Relaxed point defects in Ru4TeSe7 (R3)

Each is one defect in a periodic cell, named by the atoms that it adds and removes. Nearby atoms may have rearranged, and its site needn't be the most stable one. Unless it was free, the lattice is the bulk crystal's, which may come from another functional.

One interstitial Ru atom (Ru17Se28Te4, charge +1, atomic moments summing to 0.9 μB), loosely relaxed in r2SCAN+rVV10:
49
Lattice="0 0 -10.311 -8.5537 4.9385 -3.437 8.5537 4.9385 -3.437" pbc="T T T"
Ru 4.31 4.978 -13.746
Ru -0.977 6.679 -12.878
Se -2.141 4.686 -12.548
Se 6.426 5.06 -12.498
Se 1.293 6.807 -12.447
Se 3.28 5.524 -11.577
Se -5.369 5.579 -11.646
Se -2.301 7.772 -11.406
Se -4.275 2.468 -10.75
Se 4.257 2.466 -10.738
Ru -6.346 3.696 -10.345
Ru -2.174 3.659 -10.321
Ru 2.176 3.674 -10.324
Ru 6.346 3.822 -10.346
Ru 0.011 7.475 -10.349
Te -0.003 4.943 -9.9
Se -3.251 5.501 -9.063
Se 1.138 1.837 -9.039
Se 5.281 5.583 -8.999
Se 2.141 7.455 -9.025
Se -2.13 2.455 -8.17
Se -5.28 4.35 -8.19
Se 3.208 4.356 -8.169
Se -1.106 8.053 -8.2
Se -0.018 4.947 -7.328
Ru -4.246 2.476 -6.863
Ru 0.013 2.517 -6.913
Ru 4.215 2.474 -6.855
Ru -6.438 6.124 -6.893
Ru 2.08 6.144 -6.886
Ru 6.447 6.141 -6.884
Ru -2.11 6.157 -6.922
Te 0.041 0.042 -6.458
Te -4.275 7.401 -6.438
Te 4.263 7.371 -6.445
Se 2.131 2.503 -5.592
Se -3.145 4.319 -5.581
Se 1.077 8.004 -5.602
Se 5.372 4.339 -5.53
Se -1.145 7.034 -4.896
Se -1.077 3.011 -4.792
Se -6.418 4.879 -4.752
Se 2.166 4.874 -4.719
Se 0.017 0.023 -3.886
Ru 0.122 4.633 -3.468
Ru -8.531 4.939 -3.454
Ru -4.28 4.939 -3.478
Se 1.081 2.94 -2.139
Se -1.022 1.836 -1.292

One interstitial Ru atom (Ru17Se28Te4, charge -1, atomic moments summing to 0.7 μB), relaxed in r2SCAN+rVV10:
49
Lattice="0 0 -10.311 -8.5537 4.9385 -3.437 8.5537 4.9385 -3.437" pbc="T T T"
Se -4.271 7.381 -14.166
Se 4.262 7.409 -14.164
Ru -2.173 8.619 -13.762
Se 0.69 6.857 -12.654
Se -2.166 4.943 -12.488
Se 6.447 4.97 -12.475
Se -1.031 1.877 -11.599
Se -5.351 5.57 -11.618
Se -2.228 7.392 -11.637
Se 3.487 5.374 -11.54
Ru 2.307 7.315 -11.143
Ru 0.002 0.021 -10.293
Ru -6.368 3.722 -10.328
Ru -2.161 3.671 -10.334
Ru 2.199 3.651 -10.29
Ru -0.168 7.481 -10.292
Te 0.004 4.928 -9.902
Se -3.152 5.593 -9.078
Se 1.129 1.843 -9.009
Se 5.4 5.509 -9.003
Se 1.872 7.448 -8.889
Se -2.015 2.454 -8.216
Se 3.218 4.346 -8.166
Se -5.258 4.433 -8.147
Se -1.154 8.089 -8.142
Se -0.011 4.941 -7.306
Ru -3.929 2.482 -6.87
Ru 0.041 2.512 -6.886
Ru 4.284 2.507 -6.891
Ru 2.08 6.144 -6.859
Ru -2.085 6.18 -6.893
Te 0.012 0.019 -6.449
Te -4.258 7.402 -6.443
Te 4.273 7.393 -6.44
Se 2.148 2.533 -5.571
Se -3.104 4.341 -5.588
Se 5.375 4.346 -5.598
Se 1.038 7.995 -5.575
Se -1.066 3.072 -4.75
Se -1.091 6.794 -4.77
Se 2.131 4.9 -4.709
Se -6.419 4.973 -4.708
Se -0.023 0.027 -3.857
Ru -0.031 4.882 -3.468
Ru -4.275 4.958 -3.459
Ru 4.31 4.955 -3.471
Ru -2.094 1.217 -3.441
Ru 2.112 1.247 -3.434
Se 1.044 3.055 -2.143

One interstitial Te atom (Ru16Se28Te5, charge +2), loosely relaxed in r2SCAN+rVV10:
49
Lattice="0 0 -10.311 -8.5537 4.9385 -3.437 8.5537 4.9385 -3.437" pbc="T T T"
Se -4.279 7.378 -14.184
Se 4.284 7.385 -14.195
Ru 4.33 4.97 -13.73
Se -2.259 4.514 -12.578
Se 6.438 5.018 -12.485
Te -1.106 6.715 -12.531
Se 1.503 6.721 -12.446
Se 3.349 5.503 -11.555
Se -5.387 5.588 -11.646
Se -2.457 8.182 -11.202
Ru -6.334 3.68 -10.35
Ru 6.377 3.725 -10.387
Ru -2.177 3.629 -10.322
Ru 2.19 3.672 -10.33
Ru 0.056 7.468 -10.306
Te -8.51 4.946 -9.903
Te 0.02 4.909 -9.895
Se -3.265 5.498 -9.095
Se 5.302 5.611 -9.063
Se 1.134 1.83 -9.039
Se 2.159 7.473 -9.022
Se -2.132 2.44 -8.178
Se -5.274 4.368 -8.2
Se 3.183 4.36 -8.192
Se -1.097 8.052 -8.199
Se -0.016 4.931 -7.353
Ru -2.105 6.155 -6.982
Ru -4.243 2.496 -6.877
Ru -0.009 2.51 -6.916
Ru 2.091 6.136 -6.913
Ru -6.435 6.155 -6.891
Ru 0.023 9.862 -6.89
Ru 4.133 2.474 -6.829
Te 4.25 7.36 -6.467
Te -4.255 7.391 -6.446
Se 2.073 2.507 -5.568
Se -3.169 4.32 -5.617
Se 1.078 7.986 -5.622
Se 5.364 4.378 -5.459
Se -1.007 6.809 -4.991
Se -1.097 3.061 -4.817
Se -6.428 4.895 -4.76
Se 2.178 4.867 -4.776
Se 0.043 0.043 -3.873
Ru 0.085 4.761 -3.552
Ru -2.097 1.23 -3.453
Ru -4.316 4.947 -3.48
Se 1.063 2.995 -2.169
Se -1.006 1.833 -1.295

One interstitial Te atom (Ru16Se28Te5, charge +4), loosely relaxed in r2SCAN+rVV10:
49
Lattice="0 0 -10.311 -8.5537 4.9385 -3.437 8.5537 4.9385 -3.437" pbc="T T T"
Se -1.086 6.882 -15.074
Ru -4.305 5.021 -13.757
Ru 4.206 5.004 -13.772
Se 2.118 4.936 -12.509
Se -2.202 5.043 -12.457
Se 6.459 5.051 -12.51
Te 0.878 7.108 -12.498
Se -5.399 5.664 -11.649
Se -2.251 7.411 -11.6
Se -1.204 1.86 -11.525
Se 4.053 5.444 -11.196
Se -4.359 2.535 -10.728
Se 4.211 2.454 -10.742
Ru -6.418 3.816 -10.384
Ru -0.028 0.037 -10.303
Ru -2.23 3.739 -10.314
Ru 2.114 3.691 -10.329
Ru 6.278 3.784 -10.333
Ru -0.096 7.523 -10.271
Te -0.057 4.986 -9.86
Se 1.094 1.897 -9.005
Se -3.283 5.572 -9.03
Se 2.094 7.533 -9.049
Se 5.338 5.593 -8.862
Se -2.132 2.545 -8.173
Se -5.295 4.418 -8.196
Se 3.198 4.401 -8.166
Se -1.15 8.099 -8.14
Se -0.052 5.021 -7.324
Ru 4.214 2.528 -6.878
Ru -0.041 2.603 -6.889
Ru -2.132 6.218 -6.872
Ru 2.064 6.216 -6.937
Ru -4.224 2.582 -6.829
Te -0.07 0.125 -6.458
Se 2.097 2.537 -5.602
Se 5.369 4.335 -5.572
Se 1.009 8.052 -5.618
Se -3.174 4.41 -5.542
Se 2.07 4.908 -4.932
Se -1.186 3.145 -4.782
Se -6.443 4.902 -4.748
Se -0.074 0.053 -3.865
Ru 2.05 1.211 -3.468
Ru -0.057 4.94 -3.46
Ru -2.136 1.264 -3.391
Te -4.32 2.521 -2.973
Te 4.237 2.462 -3.008
Se 0.814 2.796 -2.135

One interstitial Te atom (Ru16Se28Te5, charge +6), loosely relaxed in r2SCAN+rVV10:
49
Lattice="0 0 -10.311 -8.5537 4.9385 -3.437 8.5537 4.9385 -3.437" pbc="T T T"
Se 1.086 7.998 -15.843
Se -0.951 6.845 -15.042
Ru 0.08 4.94 -13.735
Ru -8.488 4.974 -13.695
Ru -4.224 5.04 -13.736
Ru 4.323 5.054 -13.706
Se 1.12 3.09 -12.442
Se -1.868 4.662 -12.417
Se 6.48 5.089 -12.413
Se -3.072 6.664 -12.408
Se 1.183 6.817 -12.396
Se -0.917 1.861 -11.583
Se -5.512 5.561 -11.593
Se 3.188 5.667 -11.596
Te -1.893 8.509 -11.103
Se 4.153 2.623 -10.93
Se -4.221 2.529 -10.691
Ru -4.23 7.425 -10.382
Ru -6.338 3.709 -10.286
Ru -2.104 3.67 -10.282
Ru 6.37 3.696 -10.294
Ru 2.177 3.767 -10.311
Ru 0.189 7.548 -10.182
Te 0.056 5.03 -9.799
Se 5.223 5.633 -9.085
Se 1.137 1.926 -9.005
Se -3.165 5.524 -9.033
Se 2.27 7.525 -8.959
Se -5.22 4.433 -8.177
Se 3.239 4.423 -8.169
Se -2.085 2.48 -8.119
Se -0.952 8.073 -8.058
Se 0.069 4.98 -7.258
Ru 0.057 2.548 -6.874
Ru -4.216 2.569 -6.86
Ru 6.523 6.066 -6.905
Ru -2.004 6.198 -6.861
Ru 2.168 6.21 -6.847
Te -4.142 7.462 -6.541
Te 0.083 0.05 -6.45
Se 2.19 2.616 -5.557
Se -3.068 4.364 -5.561
Se 5.428 4.396 -5.373
Se -1.048 3.128 -4.772
Se -6.36 4.937 -4.717
Se 2.202 4.959 -4.713
Se 0.264 0.172 -3.849
Ru 2.246 1.323 -3.426
Te -4.206 2.484 -2.948

One interstitial Te atom (Ru16Se28Te5, charge +3, atomic moments summing to 0.9 μB), loosely relaxed in r2SCAN+rVV10:
49
Lattice="0 0 -10.311 -8.5537 4.9385 -3.437 8.5537 4.9385 -3.437" pbc="T T T"
Se -1.084 6.87 -15.08
Ru -4.306 5.024 -13.755
Ru 4.219 5.011 -13.77
Se 2.136 4.934 -12.515
Se -2.203 5.035 -12.459
Se 6.452 5.027 -12.472
Te 0.853 7.089 -12.518
Se -5.393 5.662 -11.648
Se -2.233 7.404 -11.587
Se -1.206 1.845 -11.521
Se 3.972 5.505 -11.208
Se -4.353 2.536 -10.736
Se 4.234 2.474 -10.733
Ru -6.402 3.817 -10.371
Ru -0.031 0.032 -10.293
Ru -2.229 3.737 -10.315
Ru 2.119 3.696 -10.325
Ru 6.352 3.73 -10.312
Ru -0.082 7.522 -10.261
Te -0.053 4.986 -9.861
Se 1.095 1.897 -9.002
Se -3.284 5.573 -9.029
Se 2.096 7.552 -9.047
Se 5.371 5.573 -8.897
Se -2.141 2.538 -8.173
Se -5.305 4.43 -8.186
Se 3.214 4.409 -8.178
Se -1.15 8.096 -8.139
Se -0.054 5.013 -7.324
Ru 4.219 2.527 -6.879
Ru -0.045 2.592 -6.895
Ru -2.133 6.22 -6.878
Ru 2.064 6.217 -6.947
Ru -4.241 2.619 -6.831
Te -0.048 0.113 -6.455
Se 2.093 2.544 -5.603
Se 5.364 4.334 -5.571
Se 1.016 8.049 -5.613
Se -3.174 4.413 -5.543
Se 2.061 4.917 -4.938
Se -1.184 3.134 -4.781
Se -6.448 4.916 -4.739
Se -0.072 0.053 -3.86
Ru 2.04 1.226 -3.46
Ru -0.104 4.932 -3.493
Ru -2.15 1.253 -3.401
Te -4.321 2.517 -2.985
Te 4.236 2.47 -3
Se 0.786 2.811 -2.13

One interstitial Te atom (Ru16Se28Te5, charge +5, atomic moments summing to 0.9 μB), loosely relaxed in r2SCAN+rVV10:
49
Lattice="0 0 -10.311 -8.5537 4.9385 -3.437 8.5537 4.9385 -3.437" pbc="T T T"
Se 1.086 7.998 -15.844
Se -0.955 6.844 -15.037
Ru 0.082 4.942 -13.729
Ru -8.483 4.974 -13.696
Ru -4.217 5.03 -13.738
Ru 4.324 5.062 -13.704
Se 1.118 3.088 -12.44
Se -1.897 4.637 -12.438
Se 6.478 5.084 -12.422
Se -3.077 6.661 -12.404
Se 1.176 6.822 -12.391
Se -0.922 1.854 -11.58
Se -5.502 5.561 -11.584
Se 3.192 5.67 -11.593
Te -1.894 8.478 -11.102
Se 4.168 2.626 -10.932
Se -4.229 2.531 -10.69
Ru -6.345 3.713 -10.284
Ru -2.104 3.668 -10.28
Ru 6.382 3.718 -10.322
Ru 2.183 3.765 -10.311
Ru 0.187 7.551 -10.182
Te 0.049 5.028 -9.81
Se 5.256 5.64 -9.09
Se 1.143 1.925 -9.008
Se -3.165 5.526 -9.031
Se 2.275 7.523 -8.959
Se -5.216 4.426 -8.171
Se 3.248 4.423 -8.164
Se -2.08 2.484 -8.125
Se -0.959 8.079 -8.06
Se 0.067 4.985 -7.267
Ru 4.299 2.491 -6.912
Ru -4.215 2.567 -6.856
Ru 0.067 2.554 -6.875
Ru 6.532 6.093 -6.902
Ru -2.007 6.199 -6.858
Ru 2.172 6.206 -6.844
Te -4.145 7.466 -6.549
Te 0.078 0.057 -6.448
Se 2.184 2.611 -5.552
Se -3.067 4.358 -5.562
Se 5.409 4.404 -5.39
Se -1.035 3.128 -4.77
Se -6.356 4.933 -4.715
Se 2.196 4.96 -4.706
Se 0.259 0.162 -3.843
Ru 2.24 1.32 -3.428
Te -4.205 2.479 -2.953

One interstitial Se atom (Ru16Se29Te4, charge +2), loosely relaxed in r2SCAN+rVV10:
49
Lattice="0 0 -10.311 -8.5537 4.9385 -3.437 8.5537 4.9385 -3.437" pbc="T T T"
Se -4.276 7.378 -14.182
Se 4.28 7.386 -14.197
Ru -2.147 8.605 -13.793
Ru 4.32 4.966 -13.73
Se -2.231 4.628 -12.557
Se 6.435 5.001 -12.47
Se 1.431 6.712 -12.469
Se -1.133 6.758 -12.501
Se 3.299 5.521 -11.575
Se -5.386 5.584 -11.638
Se -2.418 8.131 -11.215
Ru 0.034 7.444 -10.362
Ru -2.182 3.642 -10.338
Ru -6.338 3.677 -10.338
Ru 2.191 3.671 -10.329
Te -8.509 4.943 -9.893
Te 0.013 4.905 -9.907
Se -3.263 5.496 -9.081
Se 5.304 5.591 -9.058
Se 1.135 1.824 -9.036
Se 2.144 7.468 -9.037
Se -2.133 2.433 -8.18
Se -5.275 4.361 -8.193
Se 3.196 4.357 -8.19
Se -1.1 8.044 -8.202
Se -0.013 4.931 -7.359
Ru -2.098 6.148 -6.963
Ru -4.252 2.483 -6.881
Ru -0.003 2.507 -6.916
Ru 2.094 6.143 -6.922
Ru -6.435 6.155 -6.888
Ru 0.017 9.856 -6.888
Ru 4.157 2.473 -6.829
Te 4.263 7.364 -6.462
Te -4.252 7.387 -6.439
Se 2.079 2.517 -5.565
Se -3.16 4.312 -5.609
Se 1.07 7.98 -5.615
Se 5.369 4.371 -5.47
Se -0.99 6.783 -4.942
Se -1.097 3.076 -4.808
Se -6.427 4.89 -4.758
Se 2.166 4.874 -4.777
Se 0.041 0.038 -3.875
Ru -2.091 1.227 -3.454
Ru 0.066 4.811 -3.531
Ru -4.298 4.95 -3.466
Se 1.056 3.006 -2.17
Se -1.008 1.842 -1.302

One interstitial Se atom (Ru16Se29Te4, charge +4), loosely relaxed in r2SCAN+rVV10:
49
Lattice="0 0 -10.311 -8.5537 4.9385 -3.437 8.5537 4.9385 -3.437" pbc="T T T"
Se -4.267 7.355 -14.175
Se 4.28 7.379 -14.201
Ru -2.109 8.559 -13.794
Ru 4.295 4.97 -13.695
Se -2.295 4.58 -12.546
Se 6.437 4.996 -12.46
Se 1.415 6.8 -12.478
Se -1.172 6.656 -12.448
Se -5.367 5.611 -11.654
Se 3.258 5.507 -11.585
Se -2.373 8.346 -11.207
Ru -2.172 3.612 -10.355
Ru -6.317 3.704 -10.355
Ru 0.038 7.43 -10.393
Ru 2.194 3.666 -10.331
Te -8.497 4.946 -9.906
Te 0.019 4.89 -9.897
Se -3.221 5.512 -9.088
Se 5.256 5.592 -9.125
Se 1.145 1.821 -9.031
Se 2.136 7.471 -9.05
Se -2.135 2.431 -8.188
Se -5.256 4.395 -8.214
Se 3.183 4.362 -8.2
Se -1.086 8.029 -8.186
Se -0.016 4.927 -7.353
Se -8.458 4.964 -7.325
Ru -4.272 2.499 -6.907
Ru -0.003 2.508 -6.905
Ru 6.447 6.029 -6.91
Ru -2.087 6.143 -6.947
Ru 2.082 6.135 -6.922
Ru 0.026 9.842 -6.884
Ru 4.213 2.546 -6.833
Te 4.259 7.316 -6.469
Te -4.249 7.381 -6.418
Se 2.09 2.523 -5.569
Se -3.151 4.302 -5.613
Se 1.085 7.986 -5.621
Se 5.348 4.325 -5.418
Se -0.982 6.816 -4.924
Se -1.107 3.063 -4.801
Se -6.432 4.884 -4.762
Se 2.138 4.884 -4.766
Ru 2.125 1.235 -3.46
Ru -4.291 4.919 -3.497
Ru 0.008 4.924 -3.458
Se 1.04 3.009 -2.162
Se -1.002 1.807 -1.307

One interstitial Se atom (Ru16Se29Te4, charge +3, atomic moments summing to 1 μB), loosely relaxed in r2SCAN+rVV10:
49
Lattice="0 0 -10.311 -8.5537 4.9385 -3.437 8.5537 4.9385 -3.437" pbc="T T T"
Se -4.265 7.367 -14.183
Se 4.283 7.382 -14.198
Ru -2.12 8.573 -13.794
Ru 4.31 4.965 -13.715
Se -2.27 4.607 -12.547
Se 6.438 4.997 -12.468
Se -1.141 6.702 -12.483
Se 1.436 6.758 -12.473
Se 3.286 5.513 -11.578
Se -5.386 5.593 -11.648
Se -2.415 8.18 -11.219
Ru 0.035 7.432 -10.381
Ru -2.177 3.634 -10.34
Ru -6.325 3.69 -10.346
Ru 2.2 3.667 -10.331
Te -8.502 4.942 -9.894
Te 0.021 4.896 -9.903
Se -3.249 5.499 -9.079
Se 5.296 5.585 -9.072
Se 1.136 1.827 -9.031
Se 2.143 7.472 -9.045
Se -2.135 2.428 -8.183
Se -5.268 4.372 -8.197
Se 3.193 4.363 -8.194
Se -1.096 8.039 -8.199
Se -0.015 4.928 -7.358
Ru -2.094 6.144 -6.958
Ru -4.258 2.481 -6.889
Ru -0.01 2.506 -6.907
Ru 2.084 6.144 -6.922
Ru 6.46 6.139 -6.891
Ru 0.023 9.856 -6.889
Ru 4.175 2.488 -6.836
Te 4.259 7.346 -6.464
Te -4.252 7.383 -6.434
Se 2.078 2.524 -5.567
Se -3.157 4.309 -5.609
Se 1.075 7.988 -5.619
Se 5.367 4.36 -5.46
Se -0.985 6.8 -4.94
Se -1.103 3.079 -4.799
Se -6.431 4.891 -4.764
Se 2.157 4.884 -4.776
Se 0.05 0.032 -3.879
Ru 2.115 1.225 -3.46
Ru -4.297 4.938 -3.48
Ru 0.045 4.875 -3.495
Se 1.049 3.009 -2.164
Se -1.007 1.834 -1.302

Ru in place of one Te atom (Ru17Se28Te3, charge +2), loosely relaxed in r2SCAN+rVV10:
48
Lattice="0 0 -10.311 -8.5537 4.9385 -3.437 8.5537 4.9385 -3.437" pbc="T T T"
Ru -4.262 4.976 -13.759
Ru 4.277 4.975 -13.767
Se -2.137 5.007 -12.472
Se 6.448 5.024 -12.493
Se 1.089 6.771 -12.452
Se -5.397 5.595 -11.639
Se 3.171 5.585 -11.644
Se -2.136 7.355 -11.61
Se -4.323 2.497 -10.748
Se 4.298 2.486 -10.72
Ru -2.181 3.692 -10.327
Ru 2.17 3.69 -10.32
Ru -6.59 3.813 -10.273
Ru 6.545 3.786 -10.316
Ru 0.012 7.427 -10.327
Te 0.005 4.916 -9.847
Se 1.133 1.798 -9.042
Se -3.251 5.51 -9.033
Se 5.311 5.55 -9.038
Se 2.137 7.468 -9.032
Se -2.161 2.406 -8.2
Se -5.291 4.364 -8.163
Se 3.257 4.353 -8.187
Se -1.105 8.047 -8.207
Se -8.528 4.926 -7.374
Se -0.008 4.907 -7.284
Ru -0.009 2.316 -6.878
Ru -4.27 2.468 -6.894
Ru 4.276 2.474 -6.895
Ru -2.105 6.148 -6.88
Ru 2.11 6.148 -6.891
Ru -6.428 6.161 -6.894
Te -4.25 7.415 -6.409
Ru -0.033 0.019 -6.271
Se 2.161 2.505 -5.59
Se -3.14 4.301 -5.585
Se 5.405 4.31 -5.594
Se 0.993 8.009 -5.592
Se -1.11 3.106 -4.755
Se -6.416 4.882 -4.756
Se 2.131 4.881 -4.755
Se -1.008 6.825 -4.751
Ru -2.113 1.227 -3.486
Ru -8.551 4.939 -3.469
Ru 0.007 4.943 -3.46
Te -4.281 2.473 -3
Se 1.029 3.039 -2.16
Se -1.02 1.886 -1.33

Ru in place of one Te atom (Ru17Se28Te3, charge +4), loosely relaxed in r2SCAN+rVV10:
48
Lattice="0 0 -10.311 -8.5537 4.9385 -3.437 8.5537 4.9385 -3.437" pbc="T T T"
Se -1.004 6.831 -15.06
Se 4.233 7.431 -14.183
Ru -4.264 4.977 -13.762
Ru 1.965 8.74 -13.704
Se -2.136 5.012 -12.473
Se 6.445 5.027 -12.495
Se 1.102 6.748 -12.467
Se -1.026 1.911 -11.634
Se -5.396 5.591 -11.64
Se 3.17 5.58 -11.639
Se -2.155 7.349 -11.61
Se 4.294 2.483 -10.722
Ru 0.002 7.484 -10.36
Ru -2.182 3.696 -10.336
Ru 2.171 3.694 -10.317
Ru 6.565 3.802 -10.298
Te 0.002 4.924 -9.845
Se 5.288 5.551 -9.052
Se 1.135 1.796 -9.037
Se -3.256 5.508 -9.032
Se 2.136 7.471 -9.036
Se -2.156 2.406 -8.199
Se -5.282 4.353 -8.167
Se 3.251 4.35 -8.189
Se -1.121 8.031 -8.204
Se -8.537 4.934 -7.291
Se -0.009 4.918 -7.29
Ru -0.007 2.289 -6.867
Ru -4.269 2.467 -6.891
Ru 4.274 2.475 -6.896
Ru -6.473 6.13 -6.926
Ru 2.114 6.144 -6.893
Ru -2.106 6.152 -6.882
Te -4.261 7.412 -6.404
Ru -0.02 0.015 -6.221
Se 2.174 2.526 -5.608
Se -3.134 4.303 -5.589
Se 5.401 4.3 -5.59
Se 0.991 8.009 -5.6
Se -1.103 3.125 -4.754
Se -6.394 4.881 -4.75
Se 2.128 4.883 -4.757
Ru -2.068 1.205 -3.52
Ru 0.01 4.945 -3.458
Ru 4.275 4.973 -3.46
Te -4.267 2.464 -2.999
Se 1.021 3.04 -2.163
Ru 0.001 0.001 -0.043

Ru in place of one Te atom (Ru17Se28Te3, charge -2), loosely relaxed in r2SCAN+rVV10:
48
Lattice="0 0 -10.311 -8.5537 4.9385 -3.437 8.5537 4.9385 -3.437" pbc="T T T"
Se 1.038 8.021 -15.885
Se -1.038 6.819 -15.036
Se 4.246 7.424 -14.17
Ru -4.285 4.973 -13.768
Ru 4.287 4.969 -13.762
Ru 2.099 8.658 -13.71
Se -2.15 4.982 -12.47
Se 6.44 4.992 -12.457
Se 1.082 6.81 -12.467
Se -5.375 5.571 -11.611
Se 3.184 5.574 -11.63
Se -2.142 7.385 -11.61
Se 4.27 2.478 -10.728
Ru 0.011 0.013 -10.313
Ru -2.177 3.684 -10.327
Ru 2.16 3.687 -10.318
Ru 6.441 3.722 -10.295
Ru 0.006 7.436 -10.341
Te -0.004 4.938 -9.865
Se 1.12 1.817 -9.007
Se -3.228 5.515 -9.03
Se 5.365 5.537 -9.044
Se 2.136 7.454 -9.038
Se -2.155 2.431 -8.173
Se -5.331 4.335 -8.163
Se 3.238 4.345 -8.172
Se -1.075 8.048 -8.196
Se -0.01 4.933 -7.281
Ru 0.002 2.418 -6.854
Ru -4.278 2.474 -6.884
Ru 4.278 2.473 -6.879
Ru 6.448 6.147 -6.89
Ru -2.101 6.165 -6.873
Ru 2.104 6.161 -6.891
Ru -0.007 0.041 -6.435
Te -4.273 7.401 -6.434
Te 4.284 7.402 -6.436
Se 2.135 2.475 -5.606
Se -3.157 4.319 -5.586
Se 5.397 4.323 -5.59
Se -6.43 4.9 -4.759
Se -1.078 3.088 -4.732
Se 2.129 4.912 -4.748
Se -0.009 0.018 -4.086
Ru 2.115 1.222 -3.47
Ru 0.004 4.939 -3.442
Se 1.052 3.046 -2.162
Se -1.033 1.862 -1.316

Ru in place of one Te atom (Ru17Se28Te3, charge -4), loosely relaxed in r2SCAN+rVV10:
48
Lattice="0 0 -10.311 -8.5537 4.9385 -3.437 8.5537 4.9385 -3.437" pbc="T T T"
Se 1.045 8.029 -15.869
Se -1.065 6.8 -15.017
Se 4.261 7.415 -14.155
Ru -4.28 4.98 -13.763
Ru 4.299 4.973 -13.757
Se -2.15 4.952 -12.471
Se 1.074 6.821 -12.476
Se 6.444 4.968 -12.44
Se -5.355 5.566 -11.601
Se 3.194 5.568 -11.623
Se -2.144 7.414 -11.599
Se 4.263 2.478 -10.713
Ru 0.002 7.443 -10.351
Ru 0.008 0.005 -10.301
Ru -6.419 3.711 -10.288
Ru -2.175 3.673 -10.32
Ru 2.161 3.685 -10.316
Ru 6.405 3.699 -10.288
Ru -4.271 7.408 -10.311
Te -0.004 4.944 -9.883
Se 5.377 5.547 -9.051
Se 1.098 1.831 -8.995
Se -3.215 5.525 -9.033
Se 2.131 7.429 -9.043
Se -2.144 2.46 -8.157
Se -5.352 4.326 -8.154
Se 3.218 4.341 -8.159
Se -1.062 8.045 -8.198
Se -0.006 4.946 -7.276
Ru -4.273 2.476 -6.88
Ru -2.1 6.17 -6.883
Ru 2.104 6.17 -6.878
Ru 0.003 2.474 -6.848
Ru -0.002 0 -6.515
Te -4.28 7.402 -6.445
Se 2.124 2.454 -5.608
Se -3.167 4.329 -5.587
Se 5.385 4.328 -5.596
Se -1.059 3.078 -4.733
Se -6.436 4.933 -4.748
Se 2.135 4.93 -4.735
Se -0.009 0.006 -4.153
Ru -2.098 1.216 -3.468
Ru 2.106 1.218 -3.469
Ru 0.006 4.93 -3.435
Te -4.266 2.467 -3.004
Se 1.061 3.049 -2.163
Se -1.048 1.847 -1.309

Ru in place of one Te atom (Ru17Se28Te3, charge +3, atomic moments summing to 1 μB), loosely relaxed in r2SCAN+rVV10:
48
Lattice="0 0 -10.311 -8.5537 4.9385 -3.437 8.5537 4.9385 -3.437" pbc="T T T"
Ru -4.265 4.975 -13.76
Ru 4.275 4.974 -13.767
Se -2.136 5.01 -12.475
Se 6.448 5.027 -12.494
Se 1.098 6.757 -12.461
Se -5.398 5.594 -11.639
Se 3.171 5.58 -11.639
Se -2.146 7.352 -11.61
Se -4.319 2.495 -10.745
Se 4.297 2.484 -10.718
Ru -2.18 3.696 -10.334
Ru 2.171 3.69 -10.317
Ru -6.588 3.807 -10.27
Ru 6.559 3.791 -10.309
Ru 0.007 7.457 -10.347
Te 0.004 4.919 -9.843
Se 1.132 1.796 -9.038
Se -3.255 5.509 -9.036
Se 5.303 5.549 -9.047
Se 2.138 7.471 -9.034
Se -2.16 2.408 -8.202
Se -5.286 4.359 -8.164
Se 3.255 4.354 -8.188
Se -1.113 8.037 -8.207
Se -8.534 4.933 -7.329
Se -0.009 4.913 -7.285
Ru -0.012 2.303 -6.87
Ru -4.27 2.466 -6.893
Ru 4.275 2.476 -6.896
Ru -6.45 6.147 -6.914
Ru -2.109 6.149 -6.882
Ru 2.112 6.148 -6.891
Te -4.256 7.415 -6.404
Ru -0.024 0.017 -6.243
Se 2.167 2.519 -5.603
Se -3.137 4.3 -5.586
Se 5.402 4.303 -5.589
Se 0.991 8.012 -5.596
Se -6.406 4.885 -4.755
Se 2.13 4.883 -4.756
Se -1.005 6.826 -4.754
Se -1.11 3.113 -4.75
Ru -2.094 1.212 -3.5
Ru 0.009 4.944 -3.46
Te -4.273 2.467 -2.997
Se 1.024 3.04 -2.161
Se -1.024 1.899 -1.33
Ru 0.002 0.001 -0.04

Ru in place of one Te atom (Ru17Se28Te3, charge +1, atomic moments summing to 1 μB), loosely relaxed in r2SCAN+rVV10:
48
Lattice="0 0 -10.311 -8.5537 4.9385 -3.437 8.5537 4.9385 -3.437" pbc="T T T"
Ru -4.261 4.974 -13.762
Ru 4.281 4.976 -13.766
Ru -2.038 8.688 -13.757
Se -2.137 5.008 -12.468
Se 6.447 5.024 -12.486
Se 1.096 6.786 -12.456
Se -5.396 5.589 -11.638
Se 3.168 5.584 -11.645
Se -2.131 7.359 -11.61
Se -4.323 2.498 -10.747
Se 4.286 2.484 -10.722
Ru -2.181 3.692 -10.327
Ru 2.168 3.695 -10.315
Ru -6.535 3.788 -10.284
Ru 0.016 7.427 -10.329
Te 0.001 4.922 -9.846
Se 1.134 1.807 -9.034
Se -3.253 5.506 -9.032
Se 5.328 5.542 -9.041
Se 2.138 7.47 -9.028
Se -2.157 2.4 -8.196
Se -5.304 4.361 -8.167
Se 3.263 4.358 -8.182
Se -1.1 8.049 -8.205
Se -0.01 4.916 -7.284
Ru 0.007 2.352 -6.878
Ru -4.273 2.467 -6.894
Ru 4.281 2.472 -6.893
Ru -6.427 6.158 -6.899
Ru -2.11 6.151 -6.882
Ru 2.106 6.155 -6.884
Te -4.259 7.415 -6.411
Te 4.272 7.409 -6.43
Ru -0.053 0.03 -6.307
Se 2.156 2.495 -5.599
Se -3.139 4.298 -5.588
Se 5.406 4.308 -5.587
Se 0.994 8.01 -5.583
Se -6.417 4.884 -4.755
Se 2.134 4.879 -4.753
Se -1.01 6.817 -4.754
Se -1.103 3.105 -4.746
Se -0.005 0.002 -3.967
Ru -2.115 1.224 -3.466
Ru 0.011 4.939 -3.453
Se 1.03 3.036 -2.155
Se -1.022 1.885 -1.325
Ru 0.005 0.004 -0.028
